Relaxed surfaces of BaPd2 (Fd-3m)

Miller indices refer to the conventional cell with roughly a = 8.0 Å. A slab's termination, or an adsorbate's site, needn't be the most stable one. Unless it was free, the lattice is the bulk crystal's, which may come from another functional.

A (111) slab (12 Ba and 24 Pd atoms), relaxed in r2SCAN:
36
Lattice="5.6661 0 0 0 9.814 0 0 0 29.6791" pbc="T T F"
Pd 1.417 0.783 8.106
Ba 4.25 2.336 8.316
Ba 1.417 7.437 8.427
Pd 1.417 2.5 10.204
Pd 2.836 4.926 10.201
Pd 5.663 4.926 10.201
Pd 4.25 7.345 10.232
Pd 2.857 9.786 10.249
Pd 5.642 9.786 10.249
Ba 4.25 2.474 11.906
Ba 1.417 7.345 11.959
Pd 1.417 4.088 12.513
Pd 4.25 8.999 12.55
Ba 1.417 0.821 13.106
Ba 4.25 5.724 13.102
Pd 4.25 0.818 14.84
Pd 2.836 3.276 14.823
Pd 5.663 3.276 14.823
Pd 1.417 5.725 14.84
Pd 2.836 8.174 14.856
Pd 5.663 8.174 14.856
Ba 1.417 0.815 16.573
Ba 4.25 5.725 16.578
Pd 4.25 2.451 17.129
Pd 1.417 7.362 17.166
Ba 1.417 4.105 17.72
Ba 4.25 8.975 17.773
Pd 2.857 1.664 19.43
Pd 5.642 1.664 19.43
Pd 4.25 4.105 19.447
Pd 2.836 6.524 19.478
Pd 5.663 6.524 19.478
Pd 1.417 8.949 19.475
Ba 1.417 4.013 21.252
Ba 4.25 9.114 21.364
Pd 1.417 0.853 21.573

A (111) slab (6 Ba and 12 Pd atoms), relaxed in r2SCAN with the first 6 atoms held:
18
Lattice="5.6661 0 0 -2.8331 4.907 0 0 0 29.1008" pbc="T T F"
Pd -1.417 4.089 12.526
Ba 4.25 0.818 13.105
Pd 1.417 0.818 14.84
Pd 0 3.271 14.84
Pd 2.833 3.271 14.84
Ba 4.25 0.818 16.574
Pd 4.25 0.818 8.105
Ba 1.417 2.453 8.221
Pd -1.417 2.481 10.225
Pd -2.809 4.893 10.225
Pd -0.024 4.893 10.225
Ba 1.417 2.453 11.876
Pd 1.417 2.453 17.16
Ba -1.417 4.089 17.696
Pd -0.002 1.635 19.474
Pd 2.835 1.635 19.474
Pd 1.417 4.091 19.474
Ba -1.417 4.089 21.165

A (331) slab (24 Ba and 48 Pd atoms), relaxed in r2SCAN:
72
Lattice="11.3322 0 0 2.8331 12.349 0 0 0 26.83" pbc="T T F"
Pd 4.248 7.076 8.108
Ba 4.255 12.069 8.134
Ba 9.911 12.095 8.154
Pd 1.41 2.857 8.926
Pd 7.089 2.859 8.941
Pd 2.825 9.253 9.012
Pd 5.675 9.251 9.011
Ba 7.138 6.407 9.111
Ba 12.694 6.407 9.115
Pd 8.521 9.27 9.053
Pd 11.31 9.271 9.055
Ba 4.248 3.967 9.504
Ba 9.916 3.811 9.62
Pd 7.071 11.441 9.848
Pd 12.761 11.44 9.856
Pd 9.915 7.423 10.579
Pd 2.831 1.272 10.698
Pd 5.668 1.266 10.716
Pd 8.487 1.25 10.742
Pd 11.345 1.255 10.723
Pd 4.25 7.48 10.715
Pd 1.422 3.608 11.501
Pd 7.078 3.604 11.514
Ba 4.252 10.725 11.473
Ba 9.913 10.753 11.483
Ba 7.095 8.759 11.845
Ba 12.737 8.762 11.846
Pd 8.5 5.829 12.318
Pd 11.331 5.829 12.317
Pd 2.82 5.845 12.364
Pd 5.681 5.845 12.366
Pd 7.075 12.028 12.605
Pd 12.757 12.025 12.618
Ba 4.257 2.968 13.033
Ba 9.908 2.95 13.102
Pd 4.25 8.146 13.444
Pd 9.915 8.102 13.386
Ba 1.424 0.95 13.728
Ba 7.076 0.931 13.796
Pd 1.408 4.224 14.212
Pd 7.091 4.22 14.225
Pd 2.834 10.419 14.513
Pd 5.665 10.42 14.512
Pd 8.485 10.404 14.464
Pd 11.345 10.404 14.466
Ba 7.07 7.489 14.985
Ba 12.761 7.487 14.984
Pd 4.255 0.296 15.316
Pd 9.91 0.292 15.329
Ba 4.252 5.496 15.347
Ba 9.913 5.524 15.357
Pd 2.845 2.65 16.088
Pd 5.664 2.633 16.114
Pd 8.501 2.628 16.132
Pd 11.319 2.645 16.107
Pd 9.915 8.769 16.115
Pd 4.25 8.825 16.251
Pd 1.404 4.809 16.974
Pd 7.095 4.808 16.982
Ba 1.416 0.089 17.21
Ba 9.917 12.282 17.326
Ba 7.028 9.841 17.719
Ba 12.804 9.842 17.715
Pd 2.855 6.977 17.775
Pd 5.644 6.979 17.777
Pd 8.49 6.997 17.819
Pd 11.34 6.996 17.818
Pd 4.244 1.041 17.889
Pd 9.923 1.043 17.904
Ba 4.254 4.154 18.676
Ba 9.91 4.179 18.696
Pd 9.917 9.173 18.722

A (100) slab (16 Ba and 32 Pd atoms), relaxed in r2SCAN:
48
Lattice="8.0131 0 0 0 8.0131 0 0 0 31.8262" pbc="T T F"
Ba 3.005 5.008 8.01
Pd 2.135 2.12 9.031
Pd 0.117 4.138 9.031
Pd 5.893 5.878 9.031
Pd 3.875 7.896 9.031
Ba 5.433 2.58 9.413
Ba 0.577 7.436 9.413
Pd 0.031 2.034 10.945
Pd 5.979 7.982 10.945
Pd 2.047 4.05 10.968
Pd 3.963 5.966 10.968
Ba 3.005 1.002 11.851
Ba 7.011 5.008 11.851
Pd 6.005 2.008 12.894
Pd 4.027 3.986 12.906
Pd 1.983 6.031 12.906
Pd 0.005 8.008 12.894
Ba 1.011 3.014 13.906
Ba 4.999 7.002 13.906
Pd 2 0.002 14.912
Pd 4.01 2.001 14.912
Pd 6.012 4.004 14.912
Pd 8.011 6.013 14.912
Ba 7.011 1.002 15.91
Ba 3.005 5.008 15.916
Pd 2.006 2.006 16.914
Pd 0.003 4.009 16.914
Pd 6.007 6.007 16.914
Pd 4.004 8.01 16.914
Ba 5.017 2.996 17.92
Ba 0.993 7.02 17.92
Pd 0.021 2.024 18.92
Pd 1.998 4.002 18.932
Pd 4.011 6.015 18.932
Pd 5.989 7.992 18.92
Ba 3.005 1.002 19.975
Ba 7.011 5.008 19.975
Pd 7.969 0.044 20.858
Pd 6.054 1.959 20.858
Pd 4.038 3.975 20.881
Pd 1.972 6.041 20.881
Ba 1.427 3.43 22.413
Ba 4.583 6.587 22.413
Pd 1.886 0.132 22.795
Pd 4.124 1.872 22.795
Pd 6.141 3.889 22.795
Pd 7.882 6.127 22.795
Ba 7.011 1.002 23.817

A (311) slab (20 Ba and 40 Pd atoms), relaxed in r2SCAN:
60
Lattice="9.814 0 0 3.2713 10.8498 0 0 0 27.8802" pbc="T T F"
Pd 4.055 6.171 8.211
Ba 7.64 2.231 8.54
Ba 9.292 7.47 8.51
Ba 3.847 3.2 8.947
Ba 5.533 8.76 8.948
Pd 6.523 5.426 9.184
Pd 8.244 10.839 9.186
Pd 9.779 0.037 9.296
Pd 10.583 2.71 9.291
Pd 11.434 5.419 9.257
Pd 12.257 8.144 9.263
Pd 8.962 4.712 10.296
Pd 10.613 10.098 10.308
Ba 2.485 0.725 11.235
Ba 4.162 6.145 11.248
Pd 5.735 1.266 11.466
Pd 6.547 3.906 11.477
Pd 7.388 6.69 11.478
Pd 8.171 9.334 11.464
Pd 1.631 3.943 11.585
Pd 3.264 9.376 11.588
Ba 8.978 1.73 11.87
Ba 10.639 7.149 11.854
Pd 4.092 3.192 12.671
Pd 5.737 8.64 12.664
Ba 8.981 4.695 13.636
Ba 10.618 10.109 13.639
Pd 1.633 2.459 13.934
Pd 6.536 2.454 13.944
Pd 2.453 5.178 13.94
Pd 3.274 7.898 13.947
Pd 8.184 7.902 13.936
Pd 4.089 10.603 13.94
Ba 4.103 0.247 14.241
Ba 5.74 5.662 14.244
Pd 8.984 1.716 15.216
Pd 10.629 7.165 15.209
Ba 4.082 3.207 16.026
Ba 5.743 8.626 16.011
Pd 1.643 0.98 16.292
Pd 3.276 6.414 16.295
Pd 6.55 1.022 16.416
Pd 7.333 3.667 16.402
Pd 8.174 6.45 16.403
Pd 8.986 9.09 16.415
Ba 10.559 4.211 16.632
Ba 12.236 9.632 16.645
Pd 4.108 0.258 17.573
Pd 5.759 5.645 17.584
Pd 2.464 2.213 18.617
Pd 3.287 4.938 18.623
Pd 4.138 7.647 18.589
Pd 4.942 10.32 18.585
Pd 8.198 4.931 18.696
Pd 9.748 10.368 18.694
Ba 9.188 1.597 18.932
Ba 10.874 7.157 18.933
Ba 7.081 8.125 19.34
Ba 5.429 2.887 19.37
Pd 10.666 4.186 19.669
